Relaxed structures: P4/nmm AcOBr(001) on P-4m2 AlInAs2(001) [zincblende (100)]

2 cells of AcOBr(001) on 2 of AlInAs2(001), with [1-10] along [110]; the film is strained by −3.6% and −3.6% in the plane and +5.2% along its normal. The learned potential PET-MAD placed the film on the substrate, for up to three pairs of terminations. DFT then relaxed up to 6 Å on each side of the interface, with the rest of the substrate held and the rest of the film rigid, and the same atoms of each slab alone.

The strained slab of P4/nmm AcOBr(001) alone (12 Ac, 12 Br and 12 O atoms), relaxed in r2SCAN+rVV10:
36
Lattice="4.1398 4.1398 0 -4.1398 4.1398 0 0 0 34.56" pbc="T T F"
Br -0.001 2.069 6.419
Br -0.001 6.208 6.419
Ac -2.071 4.138 8.072
Ac 2.069 4.138 8.072
O 0 4.138 9.38
O -2.07 6.208 9.38
O 2.07 6.208 9.38
O 0 8.278 9.38
Ac -0.001 2.068 10.697
Ac -0.001 6.208 10.697
Br -2.071 4.138 12.272
Br 2.069 4.138 12.272
Br 0 2.071 14.404
Br 0.001 6.21 14.404
Ac -2.07 4.14 15.968
Ac 2.07 4.14 15.968
O -2.072 2.071 17.281
O 2.068 2.072 17.281
O 0.001 4.136 17.282
O 0.001 8.276 17.282
Ac -0.001 2.067 18.596
Ac -0.001 6.207 18.596
Br -2.071 4.138 20.157
Br 2.069 4.138 20.157
Br 0 2.071 22.288
Br 0.001 6.21 22.288
Ac -2.07 4.141 23.817
Ac 2.07 4.141 23.817
O -2.064 2.075 25.127
O 2.076 2.075 25.127
O -4.132 4.143 25.128
O 0.008 4.143 25.128
Ac 0.001 2.073 26.421
Ac 0.001 6.213 26.421
Br -2.072 4.147 28.041
Br 2.068 4.147 28.041
